Relaxed point defects in Lu2ZrO5 (Cmcm)

Each is one defect in a periodic cell, named by the atoms that it adds and removes. Nearby atoms may have rearranged, and its site needn't be the most stable one. Unless it was free, the lattice is the bulk crystal's, which may come from another functional.

One O vacancy (Lu20O49Zr10, charge +1, atomic moments summing to 0.3 μB), loosely relaxed in HSE06:
79
Lattice="0 0 -10.7724 0 10.9372 0 10.1484 5.4686 0" pbc="T T T"
Lu 0.001 1.534 -10.077
Lu 2.028 7.01 -10.072
Lu 6.083 6.997 -10.079
Lu 4.067 12.465 -10.079
Lu 8.121 12.479 -10.072
O 2.028 2.26 -9.883
O 4.054 7.724 -9.865
O 8.122 7.73 -9.883
O 0 7.751 -9.852
O 6.095 13.193 -9.865
O 6.103 4.942 -9.494
O 2.046 4.951 -9.492
O 0.002 10.431 -9.481
O 4.047 10.41 -9.494
O 8.103 10.42 -9.492
O 0.001 2.787 -8.098
O 4.064 2.822 -8.086
Zr 2.059 3.515 -8.093
Zr 6.096 3.512 -8.079
O 2.014 8.289 -8.066
O 6.085 8.291 -8.086
Zr 0 8.989 -8.073
Zr 4.052 8.979 -8.079
Zr 8.089 8.984 -8.093
O 8.134 13.759 -8.066
O 2.002 4.928 -6.662
O 6.082 4.937 -6.662
O 4.068 10.405 -6.663
O 8.147 10.397 -6.662
O 0.001 10.422 -6.588
O 2.035 2.246 -6.316
O 0 7.745 -6.256
O 4.057 7.715 -6.291
O 8.115 7.715 -6.317
O 6.092 13.184 -6.29
Lu 0.001 1.562 -6.222
Lu 2.036 6.984 -6.079
Lu 6.084 6.991 -6.085
Lu 4.066 12.459 -6.085
Lu 8.113 12.453 -6.079
Lu 2.028 3.912 -4.702
Lu 6.087 3.939 -4.692
Lu 0.001 9.337 -4.698
Lu 4.063 9.407 -4.692
Lu 8.123 9.381 -4.702
O 0.001 3.026 -4.5
O 4.049 3.217 -4.485
O 2.029 8.676 -4.481
O 6.101 8.687 -4.485
O 8.12 14.145 -4.481
O 2 5.974 -4.105
O 6.096 5.999 -4.108
O 8.15 11.443 -4.105
O 4.053 11.467 -4.109
O 2.016 2.678 -2.68
Zr 2.034 7.418 -2.692
Zr 6.079 7.428 -2.693
O 0.001 8.127 -2.696
O 4.06 8.111 -2.698
O 8.135 8.147 -2.68
Zr 4.072 12.895 -2.693
Zr 8.117 12.887 -2.692
O 6.09 13.58 -2.698
Zr 0.001 2.062 -2.607
O 0 0.527 -1.347
O 2.032 6.002 -1.269
O 6.092 6.002 -1.279
O 4.057 11.47 -1.279
O 8.12 11.471 -1.269
O 0.001 3.233 -0.914
O 4.071 3.22 -0.907
O 2.023 8.682 -0.907
O 6.079 8.69 -0.907
O 8.126 14.152 -0.907
Lu 6.1 3.944 -0.694
Lu 2.068 3.958 -0.685
Lu 0.001 9.404 -0.698
Lu 4.05 9.412 -0.694
Lu 8.083 9.428 -0.685

One O vacancy (Lu20O49Zr10), relaxed in HSE06:
79
Lattice="0 0 -10.7724 0 10.9372 0 10.1484 5.4686 0" pbc="T T T"
Lu 0.001 1.535 -10.078
Lu 2.027 7.002 -10.076
Lu 6.087 6.998 -10.077
Lu 4.062 12.466 -10.077
Lu 8.122 12.471 -10.076
O 2.032 2.253 -9.868
O 0 7.732 -9.861
O 4.057 7.722 -9.868
O 8.117 7.722 -9.868
O 6.092 13.191 -9.868
O 2.043 4.945 -9.494
O 6.091 4.941 -9.493
O 0.001 10.417 -9.487
O 4.058 10.409 -9.493
O 8.106 10.414 -9.494
O 0.001 2.818 -8.088
O 4.065 2.816 -8.081
Zr 2.037 3.512 -8.083
Zr 6.093 3.508 -8.077
O 2.025 8.284 -8.074
O 6.084 8.285 -8.081
Zr 0 8.979 -8.07
Zr 4.055 8.975 -8.077
Zr 8.111 8.981 -8.084
O 8.123 13.753 -8.074
O 2.012 4.94 -6.662
O 6.095 4.938 -6.662
O 4.056 10.406 -6.663
O 8.137 10.409 -6.662
O 0.001 10.412 -6.629
O 2.033 2.255 -6.308
O 0 7.741 -6.277
O 4.057 7.719 -6.288
O 8.117 7.724 -6.309
O 6.092 13.189 -6.287
Lu 0.001 1.527 -6.128
Lu 2.023 6.999 -6.072
Lu 6.087 6.995 -6.08
Lu 4.062 12.462 -6.08
Lu 8.125 12.468 -6.072
Lu 2.026 3.923 -4.697
Lu 6.091 3.941 -4.687
Lu 0.001 9.433 -4.658
Lu 4.058 9.409 -4.687
Lu 8.124 9.392 -4.697
O 0.001 3.118 -4.49
O 4.053 3.215 -4.483
O 2.023 8.68 -4.477
O 6.097 8.685 -4.483
O 8.125 14.15 -4.477
O 2.011 5.984 -4.103
O 6.032 5.998 -4.108
O 4.116 11.466 -4.108
O 8.138 11.453 -4.103
Zr 0 1.966 -2.693
O 2.014 2.655 -2.691
Zr 2.029 7.426 -2.692
Zr 6.089 7.425 -2.694
O 0 8.117 -2.689
O 4.062 8.122 -2.693
O 8.136 8.125 -2.691
Zr 4.061 12.893 -2.694
Zr 8.121 12.895 -2.692
O 6.088 13.591 -2.692
O 2.028 5.997 -1.275
O 6.093 5.998 -1.277
O 10.147 6.004 -1.288
O 4.057 11.466 -1.277
O 8.123 11.466 -1.275
O 0.001 3.218 -0.891
O 4.061 3.215 -0.906
O 2.028 8.683 -0.903
O 6.089 8.685 -0.907
O 8.121 14.152 -0.903
Lu 2.033 3.943 -0.692
Lu 6.091 3.94 -0.695
Lu 0 9.417 -0.705
Lu 4.057 9.408 -0.695
Lu 8.117 9.412 -0.692

One O vacancy (Lu20O49Zr10, charge -1, atomic moments summing to 0.5 μB), relaxed in HSE06:
79
Lattice="0 0 -10.7724 0 10.9372 0 10.1484 5.4686 0" pbc="T T T"
Lu 0.002 1.541 -10.09
Lu 2.027 6.993 -10.075
Lu 6.086 7.006 -10.078
Lu 4.065 12.474 -10.078
Lu 8.124 12.462 -10.074
O 2.036 2.248 -9.864
O 0.001 7.719 -9.854
O 4.052 7.72 -9.861
O 8.115 7.717 -9.864
O 6.099 13.189 -9.861
O 2.043 4.942 -9.497
O 6.094 4.945 -9.49
O 0.002 10.413 -9.479
O 4.057 10.413 -9.49
O 8.106 10.411 -9.496
O 0.001 2.828 -8.088
O 4.071 2.822 -8.081
Zr 2.029 3.512 -8.08
Zr 6.097 3.508 -8.075
O 2.025 8.285 -8.074
O 6.079 8.291 -8.081
Zr 0.001 8.981 -8.059
Zr 4.052 8.976 -8.075
Zr 8.12 8.981 -8.081
O 8.125 13.755 -8.073
O 2.018 4.945 -6.662
O 6.112 4.943 -6.663
O 4.039 10.411 -6.663
O 8.132 10.414 -6.662
O 0.001 10.412 -6.628
O 2.037 2.263 -6.316
O 0.001 7.734 -6.28
O 4.051 7.722 -6.293
O 8.114 7.732 -6.316
O 6.098 13.191 -6.293
Lu 0.001 1.524 -6.07
Lu 2.019 6.999 -6.065
Lu 6.085 7.003 -6.077
Lu 4.065 12.471 -6.077
Lu 8.13 12.469 -6.065
Lu 2.028 3.916 -4.68
Lu 6.1 3.953 -4.683
Lu 4.049 9.422 -4.682
Lu 8.123 9.386 -4.68
Lu 0.001 9.474 -4.633
O 0.001 3.164 -4.493
O 4.072 3.215 -4.506
O 2.019 8.672 -4.478
O 6.079 8.685 -4.506
O 8.13 14.142 -4.478
O 2.016 5.986 -4.098
O 5.959 6.005 -4.11
O 4.191 11.474 -4.11
O 8.134 11.455 -4.098
Zr 0.001 1.861 -2.74
O 2.09 2.722 -2.69
Zr 2.032 7.431 -2.692
Zr 6.102 7.437 -2.698
O 0.001 8.114 -2.682
O 4.055 8.147 -2.689
O 8.062 8.193 -2.689
Zr 4.05 12.905 -2.697
Zr 8.119 12.9 -2.691
O 6.095 13.617 -2.688
O 0.003 0.507 -1.265
O 2.031 5.998 -1.276
O 6.096 6.002 -1.274
O 4.055 11.47 -1.274
O 8.122 11.467 -1.275
O 0.002 3.215 -0.884
O 4.076 3.215 -0.884
O 2.028 8.677 -0.892
O 6.075 8.684 -0.885
O 8.122 14.146 -0.892
Lu 2.023 3.928 -0.716
Lu 6.097 3.946 -0.694
Lu 0.001 9.406 -0.694
Lu 4.054 9.414 -0.694
Lu 8.129 9.397 -0.716

One O vacancy (Lu20O49Zr10, charge -2), relaxed in HSE06:
79
Lattice="0 0 -10.7724 0 10.9372 0 10.1484 5.4686 0" pbc="T T T"
Lu 0.001 1.549 -10.094
Lu 2.023 6.996 -10.077
Lu 6.083 6.998 -10.084
Lu 4.063 12.47 -10.087
Lu 8.123 12.459 -10.079
O 2.039 2.246 -9.862
O 4.05 7.714 -9.865
O 8.109 7.709 -9.863
O 6.097 13.179 -9.868
O 10.147 13.185 -9.856
O 6.079 4.937 -9.496
O 2.042 4.953 -9.494
O 4.069 10.407 -9.492
O 8.104 10.411 -9.498
O 10.145 15.881 -9.479
O 4.075 2.82 -8.089
Zr 2.027 3.511 -8.082
Zr 6.094 3.503 -8.075
O 2.025 8.284 -8.079
O 6.073 8.286 -8.085
O 10.146 8.312 -8.1
Zr 4.051 8.971 -8.071
Zr 8.122 8.975 -8.08
O 8.121 13.75 -8.08
Zr 10.146 14.447 -8.053
O 6.13 4.936 -6.664
O 2.027 4.952 -6.665
O 4.003 10.405 -6.662
O 8.122 10.414 -6.663
O 0.004 10.401 -6.628
O 2.038 2.281 -6.353
O 4.053 7.722 -6.296
O 8.112 7.74 -6.338
O 6.094 13.19 -6.302
O 10.147 13.187 -6.299
Lu 2.014 7.003 -6.057
Lu 6.085 6.994 -6.071
Lu 4.06 12.462 -6.069
Lu 8.132 12.469 -6.059
Lu 0.006 1.511 -6.041
Lu 2.022 3.913 -4.684
Lu 6.098 3.952 -4.668
Lu 4.047 9.437 -4.664
Lu 8.127 9.377 -4.679
Lu 0.003 9.527 -4.598
O 0.003 3.169 -4.495
O 4.056 3.19 -4.512
O 2.019 8.646 -4.485
O 6.085 8.663 -4.51
O 8.129 14.117 -4.491
O 1.993 5.98 -4.093
O 5.811 5.994 -4.117
O 8.161 11.446 -4.094
O 4.421 11.467 -4.124
Zr 0.027 1.811 -2.783
O 2.082 2.801 -2.661
Zr 2.031 7.436 -2.699
Zr 6.131 7.414 -2.712
O 4.053 8.149 -2.685
O 8.065 8.224 -2.675
Zr 3.99 12.865 -2.723
Zr 8.111 12.903 -2.701
O 6.098 13.623 -2.687
O 10.146 13.598 -2.675
O 0.014 0.515 -1.259
O 2.031 6.005 -1.275
O 6.106 5.991 -1.276
O 4.026 11.456 -1.277
O 8.12 11.466 -1.278
O 0.001 3.217 -0.864
O 4.072 3.192 -0.894
O 2.024 8.675 -0.885
O 6.075 8.669 -0.89
O 8.121 14.14 -0.884
Lu 2.018 3.935 -0.718
Lu 6.088 3.93 -0.713
Lu 4.054 9.402 -0.704
Lu 8.135 9.394 -0.725
Lu 10.146 14.881 -0.699

One interstitial H atom (HLu12O30Zr6, net moment 1 μB), relaxed in r2SCAN with the lattice free:
49
Lattice="-6.0884 -5.4667 -0.0198 12.1821 -0.0058 0.0079 12.1839 10.9645 10.795" pbc="T T T"
Lu -1.978 -3.912 0.658
Lu 2.069 -3.949 0.677
Lu 6.138 -3.931 0.671
O 0.045 -3.193 0.844
O 4.102 -3.203 0.858
O 8.175 -3.158 0.857
O 0.181 -0.509 1.243
O 4.333 -0.516 1.248
O 7.251 -0.492 1.215
H 6.271 -0.504 1.25
O -1.945 -2.726 2.671
O 2.081 -2.673 2.659
O 6.119 -2.701 2.667
Zr 4.121 -1.979 2.673
Zr 0.042 -1.949 2.659
Zr 8.193 -1.925 2.661
O 0.045 -0.51 4.084
O 4.078 -0.514 4.076
O 8.18 -0.482 4.062
O 6.154 2.264 4.493
O 10.209 2.26 4.493
O 14.28 2.281 4.456
Lu 4.122 1.541 4.663
Lu 12.246 1.542 4.661
Lu 8.176 1.555 4.684
Lu 6.149 3.956 6.063
Lu 10.208 3.959 6.063
Lu 14.27 3.956 6.05
O 12.242 3.241 6.248
O 4.115 3.244 6.258
O 8.18 3.238 6.276
O 10.224 6.005 6.656
O 14.259 5.999 6.668
O 18.344 6.005 6.654
Zr 14.274 7.441 8.086
Zr 10.208 7.454 8.071
Zr 18.321 7.45 8.07
O 12.245 8.137 8.083
O 16.293 8.16 8.075
O 20.353 8.182 8.086
O 10.133 6.019 9.497
O 14.366 6.007 9.535
O 18.32 6.025 9.496
O 18.314 8.711 9.849
O 10.214 8.712 9.85
O 14.263 8.691 9.899
Lu 20.347 9.413 10.046
Lu 12.24 9.444 10.079
Lu 16.294 9.428 10.072

One interstitial Cu atom (CuLu20O50Zr10, net moment 1 μB), relaxed in r2SCAN with the lattice free:
81
Lattice="0 -0.0321 10.8046 0 -10.9595 0.0325 10.1348 16.4393 -0.0487" pbc="T T T"
Lu 0.009 -9.432 0.746
Lu 2.028 -3.94 0.728
Lu 4.047 1.527 0.714
Lu 6.096 6.987 0.679
Lu 8.094 12.466 0.662
O 4.064 -3.239 0.919
O 6.072 2.234 0.892
O 2.028 2.266 0.916
O 8.118 7.714 0.876
O 10.127 13.2 0.871
O 8.115 10.417 1.246
O 2.028 -5.986 1.301
O 4.102 -0.529 1.302
O 6.075 4.937 1.262
O 10.089 15.91 1.253
Zr 2.028 -7.434 2.727
O 2.028 -2.664 2.715
Zr 4.066 -1.969 2.73
O 4.057 2.807 2.693
O 8.107 2.789 2.699
Zr 6.088 3.508 2.695
O 6.084 8.269 2.683
O 10.133 8.287 2.677
Zr 8.103 8.988 2.679
Zr 10.125 14.471 2.682
O 2.028 -5.955 4.11
O 0.025 -0.531 4.144
O 4.03 -0.531 4.144
O 6.089 4.941 4.12
O 8.101 10.421 4.104
O 4.063 -3.215 4.531
O 6.087 2.245 4.494
O 2.028 2.273 4.488
O 8.104 7.725 4.478
O 10.128 13.224 4.482
Lu 2.028 -3.907 4.725
Lu 4.061 1.531 4.69
Lu 6.081 6.997 4.702
Lu 10.129 7.011 4.674
Lu 8.109 12.477 4.686
Lu 2.028 -6.945 6.071
Lu 4.069 -1.512 6.131
Lu 6.086 3.928 6.094
Lu 8.105 9.408 6.078
Lu 10.122 14.927 6.082
O 0.014 -7.728 6.296
O 2.028 -2.216 6.326
O 4.041 3.232 6.263
O 8.107 3.204 6.304
O 6.084 8.684 6.287
O 10.005 6.033 6.635
O 8.113 11.464 6.645
O 2.028 -4.906 6.68
O 4.186 0.554 6.651
O 6.077 5.985 6.661
Zr 3.939 2.006 8.039
O 2.028 3.007 8.037
Zr 0.116 -8.953 8.072
Zr 2.028 -3.498 8.122
O 4.066 -2.813 8.136
O 6.069 2.656 8.099
Zr 6.109 7.415 8.088
O 8.122 8.136 8.083
Zr 8.081 12.894 8.071
O 10.124 13.626 8.087
Cu 2.028 0.357 9.162
O 3.947 0.447 9.544
O 6.083 5.959 9.511
O 8.107 11.439 9.495
O 0.108 -10.512 9.577
O 2.028 -4.937 9.556
O 0.025 -7.805 9.941
O 2.028 -2.24 9.946
O 4.03 3.155 9.909
O 8.081 3.173 9.922
O 6.11 8.653 9.906
Lu 2.028 -6.996 10.141
Lu 6.058 3.897 10.094
Lu 8.133 9.377 10.078
Lu 10.095 14.826 10.116
Lu 4.095 -1.613 10.165

One interstitial Na atom (Lu20NaO50Zr10), relaxed in r2SCAN with the lattice free:
81
Lattice="0 0 10.7774 0 -10.9436 0 10.1765 16.4154 0" pbc="T T T"
Lu 2.036 -3.926 0.712
Lu 4.099 1.549 0.671
Lu 6.116 6.993 0.689
Lu 10.149 7.021 0.671
Lu 8.133 12.465 0.689
O 4.084 -3.211 0.9
O 2.036 2.194 0.945
O 6.115 2.255 0.883
O 8.134 7.727 0.883
O 10.165 13.205 0.9
O 2.036 -5.996 1.266
O 0.184 -0.506 1.303
O 3.888 -0.506 1.303
O 6.102 4.943 1.269
O 8.147 10.414 1.269
Zr 2.036 -7.409 2.7
O 2.036 -2.654 2.7
Zr 4.137 -2.016 2.7
Na 2.036 0.105 2.7
O 4.073 2.804 2.7
O 8.12 2.766 2.7
Zr 6.102 3.513 2.7
O 6.129 8.238 2.7
O 10.175 8.276 2.7
Zr 8.147 8.984 2.7
Zr 10.111 14.4 2.7
O 2.036 -5.996 4.134
O 0.184 -0.506 4.097
O 3.888 -0.506 4.097
O 6.102 4.943 4.131
O 8.147 10.414 4.131
O 4.084 -3.211 4.5
O 2.036 2.194 4.455
O 6.115 2.255 4.517
O 8.134 7.727 4.517
O 10.165 13.205 4.5
Lu 2.036 -3.926 4.688
Lu 4.099 1.549 4.729
Lu 6.116 6.993 4.711
Lu 10.149 7.021 4.729
Lu 8.133 12.465 4.711
Lu 2.036 -6.992 6.092
Lu 0.017 -1.519 6.083
Lu 4.055 -1.519 6.083
Lu 6.115 3.953 6.099
Lu 8.134 9.425 6.099
O 0.005 -7.714 6.285
O 2.036 -2.257 6.284
O 4.067 3.23 6.285
O 8.153 3.241 6.284
O 6.095 8.713 6.284
O 2.036 -4.946 6.662
O 4.114 0.53 6.667
O 6.107 6.009 6.673
O 10.134 6.002 6.667
O 8.142 11.48 6.673
Zr 2.036 -3.509 8.089
O 0.011 -2.783 8.089
O 4.061 -2.783 8.089
Zr 4.081 1.973 8.089
O 2.036 2.663 8.089
O 6.11 2.692 8.089
Zr 10.168 7.444 8.089
Zr 6.096 7.457 8.089
O 8.139 8.163 8.089
Zr 8.152 12.929 8.089
O 2.036 -4.946 9.516
O 4.114 0.53 9.511
O 6.107 6.009 9.505
O 10.134 6.002 9.511
O 8.142 11.48 9.505
O 0.005 -7.714 9.893
O 2.036 -2.257 9.893
O 4.067 3.23 9.893
O 8.153 3.241 9.894
O 6.095 8.713 9.894
Lu 2.036 -6.992 10.086
Lu 0.017 -1.519 10.094
Lu 4.055 -1.519 10.094
Lu 6.115 3.953 10.079
Lu 8.134 9.425 10.079

One interstitial Cl atom (ClLu20O50Zr10, net moment 1 μB), relaxed in r2SCAN with the lattice free:
81
Lattice="0 -0.0192 10.7713 0 -10.9609 0.0195 10.147 -16.4414 0.0293" pbc="T T T"
Lu 10.124 -25.846 0.746
Lu 8.129 -20.355 0.741
Lu 6.082 -14.875 0.731
Lu 4.088 -9.404 0.717
Lu 2.032 -3.957 0.736
O 6.106 -19.629 0.946
O 4.058 -14.174 0.95
O 8.106 -14.149 0.936
O 2.032 -8.721 0.905
O 0.006 -3.213 0.93
O 8.115 -22.407 1.325
O 6.097 -16.926 1.315
O 4.032 -11.463 1.308
O 2.032 -6.029 1.289
O 0.032 -0.502 1.288
O 10.144 -24.581 2.743
Zr 8.105 -23.85 2.744
O 8.137 -19.064 2.744
Zr 6.107 -18.369 2.734
O 2.032 -13.656 2.733
O 6.074 -13.583 2.734
Zr 4.046 -12.902 2.734
O 4.067 -8.14 2.714
Zr 2.032 -7.467 2.702
Zr 0.019 -1.941 2.714
O 2.032 -6.008 4.124
O 0.084 -0.501 4.146
O 8.115 -22.41 4.166
O 6.097 -16.929 4.156
O 3.98 -11.462 4.165
O 6.113 -19.62 4.516
O 4.051 -14.164 4.54
O 8.098 -14.139 4.507
O 2.032 -8.693 4.547
O 0.013 -3.203 4.52
Lu 10.11 -25.835 4.738
Lu 8.131 -20.358 4.747
Lu 6.08 -14.877 4.738
Lu 4.102 -9.394 4.709
Lu 2.032 -3.976 4.667
Lu 8.114 -23.419 6.132
Lu 6.098 -17.939 6.122
Lu 10.117 -17.904 6.146
Lu 4.094 -12.424 6.136
Lu 2.032 -7.006 6.114
O 2.032 -13.276 6.23
O 8.128 -18.67 6.324
O 6.083 -13.189 6.314
O -0.001 -7.704 6.304
O 4.065 -7.704 6.304
O 9.72 -15.839 6.639
O 4.491 -10.359 6.629
O 8.152 -21.368 6.705
O 6.059 -15.887 6.695
O 2.032 -4.921 6.655
Cl 2.032 -11.371 7.791
Zr 10.09 -25.442 8.115
Zr 8.128 -19.941 8.13
O 6.113 -19.183 8.131
Zr 6.084 -14.461 8.121
O 4.052 -13.787 8.118
O 8.098 -13.702 8.121
Zr 4.121 -9.001 8.086
O 2.032 -8.294 8.087
Zr 2.032 -3.533 8.143
O 0.012 -2.826 8.099
O 8.117 -21.379 9.549
O 6.094 -15.899 9.54
O 4.208 -10.418 9.542
O 2.032 -4.992 9.505
O 10.004 -26.86 9.571
O 10.135 -24.175 9.926
O 8.141 -18.68 9.937
O 6.07 -13.199 9.927
O 4.076 -7.733 9.897
O 2.032 -13.309 10.009
Lu 8.108 -23.435 10.133
Lu 6.104 -17.954 10.123
Lu 4.042 -12.487 10.113
Lu 2.032 -7.05 10.085
Lu 0.022 -1.526 10.093

One interstitial N atom (Lu20NO50Zr10, net moment 1 μB), relaxed in r2SCAN with the lattice free:
81
Lattice="-0.0005 0.0131 10.785 -0.003 -10.9576 -0.0133 10.1373 -16.4336 -0.0205" pbc="T T T"
Lu 10.121 -25.844 0.651
Lu 8.103 -20.366 0.656
Lu 6.071 -14.888 0.66
Lu 4.046 -9.411 0.679
Lu 2.019 -3.929 0.676
O 6.07 -19.644 0.861
O 10.132 -19.646 0.863
O 4.044 -14.161 0.863
O 8.093 -14.168 0.871
O 2.016 -8.689 0.876
O 8.087 -22.423 1.236
O 10.13 -16.945 1.243
O 4.033 -11.467 1.247
O 6.069 -16.94 1.251
O 2.014 -5.981 1.27
O 10.12 -24.568 2.652
Zr 8.091 -23.866 2.657
O 8.101 -19.089 2.658
Zr 6.086 -18.387 2.663
Zr 10.132 -18.387 2.663
O 2.02 -13.619 2.67
O 6.065 -13.62 2.67
Zr 4.044 -12.912 2.66
O 4.046 -8.168 2.691
Zr 2 -7.433 2.676
O 8.091 -22.426 4.082
O 6.07 -16.955 4.09
O 4.064 -11.467 4.097
O 2.018 -6.006 4.106
O -0.001 -0.514 4.109
O 10.124 -19.655 4.453
O 6.075 -19.649 4.45
O 4.039 -14.183 4.466
O 8.1 -14.175 4.463
O 2.012 -8.698 4.461
Lu 4.045 -9.399 4.613
Lu 10.122 -25.851 4.665
Lu 8.101 -20.371 4.67
Lu 6.079 -14.903 4.672
Lu 2.006 -3.954 4.684
Lu 8.092 -23.424 6.045
Lu 4.032 -12.54 6.014
Lu 6.072 -17.964 6.055
Lu 10.134 -17.944 6.052
Lu 2.017 -7.012 6.072
O 10.122 -24.15 6.232
O 8.104 -18.669 6.238
O 1.998 -13.255 6.237
O 6.083 -13.23 6.244
O 4.047 -7.787 6.254
O 10.1 -26.843 6.633
O 8.11 -21.365 6.637
O 6.055 -15.91 6.642
O 4.733 -10.464 6.728
O 2.032 -4.961 6.659
N 3.336 -10.492 6.785
O 4.042 -13.743 8.049
Zr 10.131 -25.389 8.05
Zr 8.097 -19.912 8.056
O 10.125 -19.208 8.056
O 6.099 -19.14 8.079
Zr 6.075 -14.45 8.052
O 8.103 -13.729 8.063
Zr 4.044 -8.905 8.128
O 1.987 -8.161 8.102
Zr 2.014 -3.498 8.066
O 8.089 -21.353 9.478
O 6.085 -15.879 9.487
O 0.007 -10.397 9.492
O 4.073 -10.388 9.501
O 2.002 -4.921 9.505
O 10.106 -24.135 9.87
O 8.113 -18.655 9.872
O 2.02 -13.182 9.856
O 6.064 -13.183 9.855
O 4.04 -7.685 9.879
Lu 8.085 -23.411 10.055
Lu 6.089 -17.929 10.065
Lu 4.042 -12.455 10.056
Lu 1.992 -6.97 10.081
Lu 0 -1.497 10.081

One interstitial C atom (CLu20O50Zr10), relaxed in r2SCAN with the lattice free:
81
Lattice="0.0004 0.0187 10.792 -0.0151 -10.9753 -0.0188 10.1181 -16.4489 -0.0278" pbc="T T T"
Lu 10.082 -25.886 0.628
Lu 8.082 -20.399 0.632
Lu 6.047 -14.907 0.642
Lu 4.036 -9.422 0.665
Lu 2.011 -3.937 0.663
O 6.05 -19.672 0.845
O 10.108 -19.673 0.843
O 4.022 -14.176 0.849
O 8.066 -14.189 0.858
O 1.997 -8.712 0.867
O 8.052 -22.459 1.214
O 6.055 -16.961 1.235
O 10.1 -16.971 1.222
O 4.008 -11.483 1.237
O 1.987 -5.992 1.272
O 10.082 -24.608 2.634
Zr 8.051 -23.902 2.636
O 8.077 -19.116 2.637
Zr 6.076 -18.41 2.638
Zr 10.107 -18.413 2.644
Zr 4.014 -12.933 2.646
O 1.999 -13.647 2.65
O 6.039 -13.632 2.656
O 4.036 -8.18 2.674
Zr 1.971 -7.456 2.662
O 8.056 -22.464 4.064
O 6.051 -16.99 4.076
O 10.116 -16.977 4.074
O 3.996 -11.49 4.113
O 1.989 -6.045 4.099
O 6.056 -19.689 4.429
O 10.095 -19.693 4.421
O 4.015 -14.236 4.427
O 8.074 -14.198 4.444
Lu 4.045 -9.401 4.543
O 2.002 -8.748 4.451
Lu 10.081 -25.898 4.646
Lu 8.083 -20.408 4.653
Lu 6.059 -14.937 4.655
Lu 1.991 -3.988 4.664
Lu 8.056 -23.464 6.026
Lu 6.05 -18.002 6.04
Lu 3.995 -12.617 5.999
Lu 1.996 -7.039 6.062
Lu 0.001 -1.522 6.066
O 10.084 -24.195 6.203
O 8.086 -18.701 6.212
O 1.961 -13.352 6.197
O 6.062 -13.262 6.232
O 4.025 -7.839 6.224
O 10.038 -26.883 6.614
O 8.076 -21.4 6.621
O 6.029 -15.946 6.628
O 4.563 -10.515 6.745
O 2.031 -4.998 6.655
C 3.294 -10.65 7.071
Zr 10.104 -25.424 8.032
Zr 8.074 -19.939 8.04
O 10.1 -19.231 8.042
Zr 6.059 -14.483 8.039
O 4.022 -13.799 8.037
O 6.093 -19.146 8.062
O 8.086 -13.749 8.052
Zr 4.015 -8.855 8.143
O 1.954 -8.107 8.104
Zr 2.004 -3.524 8.054
O 8.066 -21.382 9.462
O 6.076 -15.902 9.481
O 0.003 -10.415 9.483
O 4.11 -10.386 9.5
O 1.976 -4.929 9.508
O 2.005 -13.208 9.84
O 6.039 -13.203 9.839
O 10.062 -24.173 9.864
O 8.094 -18.683 9.861
O 4.02 -7.669 9.913
Lu 8.047 -23.442 10.038
Lu 4.021 -12.464 10.041
Lu 6.073 -17.951 10.056
Lu 1.96 -6.973 10.087
Lu -0.001 -1.502 10.071

One interstitial Al atom (AlLu20O50Zr10, net moment 1 μB), relaxed in r2SCAN with the lattice free:
81
Lattice="0 -0.0394 10.7891 0 -10.9808 0.0399 10.1268 16.4712 -0.0599" pbc="T T T"
Lu 2.004 -3.883 0.623
Lu 6.098 7.098 0.583
Lu 8.086 12.525 0.644
Lu 0.016 -9.437 0.724
O 4.051 -3.208 0.728
Lu 4.051 1.473 0.67
O 8.121 7.754 0.831
O 10.108 13.244 0.811
O 2.04 2.32 0.878
O 6.062 2.32 0.878
O 8.143 10.459 1.226
O 10.086 15.949 1.206
O 2.516 -5.957 1.292
O 4.051 -0.581 1.252
O 5.586 5.024 1.253
Al 4.051 5.491 2.22
O 6.098 8.306 2.619
Zr 10.105 14.494 2.635
O 0.009 -8.219 2.719
O 2.004 -2.675 2.659
Zr 4.051 -2.054 2.694
O 4.051 2.417 2.711
O 8.093 2.762 2.679
Zr 8.124 9.004 2.655
Zr 2.125 3.392 2.772
Zr 5.977 3.392 2.772
O 1.684 -6.113 4.146
O 4.051 -0.611 4.118
O 0.013 -0.549 4.117
O 6.418 4.868 4.106
O 8.089 10.431 4.078
O 8.079 7.726 4.45
O 0.023 -3.254 4.49
O 2.037 2.199 4.505
O 6.065 2.199 4.505
Lu 2.054 -4.041 4.637
O 4.051 -3.187 4.614
Lu 6.048 6.94 4.597
Lu 8.132 12.485 4.646
Lu 4.051 1.409 4.725
Lu 10.097 6.994 4.666
Lu 8.097 9.414 6.032
Lu 2.003 -7.058 6.112
Lu 0.005 -1.567 6.072
Lu 4.051 -1.604 6.11
Lu 6.099 3.923 6.072
O 2.007 -2.301 6.312
O 4.051 3.193 6.259
O 8.111 3.182 6.278
O 6.095 8.68 6.272
O 10.118 8.673 6.258
O 2.099 -5 6.64
O 6.003 5.981 6.6
O 10.114 5.984 6.637
O 8.115 11.474 6.618
O 4.051 0.47 6.687
Zr 6.093 7.416 8.019
Zr 8.102 12.914 8.037
O 10.111 13.621 8.035
Zr 0 -9.047 8.117
Zr 2.009 -3.565 8.059
O 4.051 -2.886 8.097
Zr 4.051 1.943 8.061
O 2.025 2.67 8.078
O 6.077 2.67 8.078
O 8.118 8.13 8.055
O 0.028 -10.482 9.546
O 1.911 -5.01 9.515
O 4.051 0.494 9.483
O 6.191 5.971 9.475
O 8.074 11.479 9.466
O 4.051 3.182 9.849
O 6.096 8.698 9.822
O 0.022 -7.771 9.928
O 2.006 -2.283 9.862
O 8.08 3.21 9.888
Lu 4.051 -1.565 10.04
Lu 8.125 9.427 10.043
Lu 10.104 14.918 10.023
Lu 2.057 -7.061 10.098
Lu 6.045 3.919 10.058
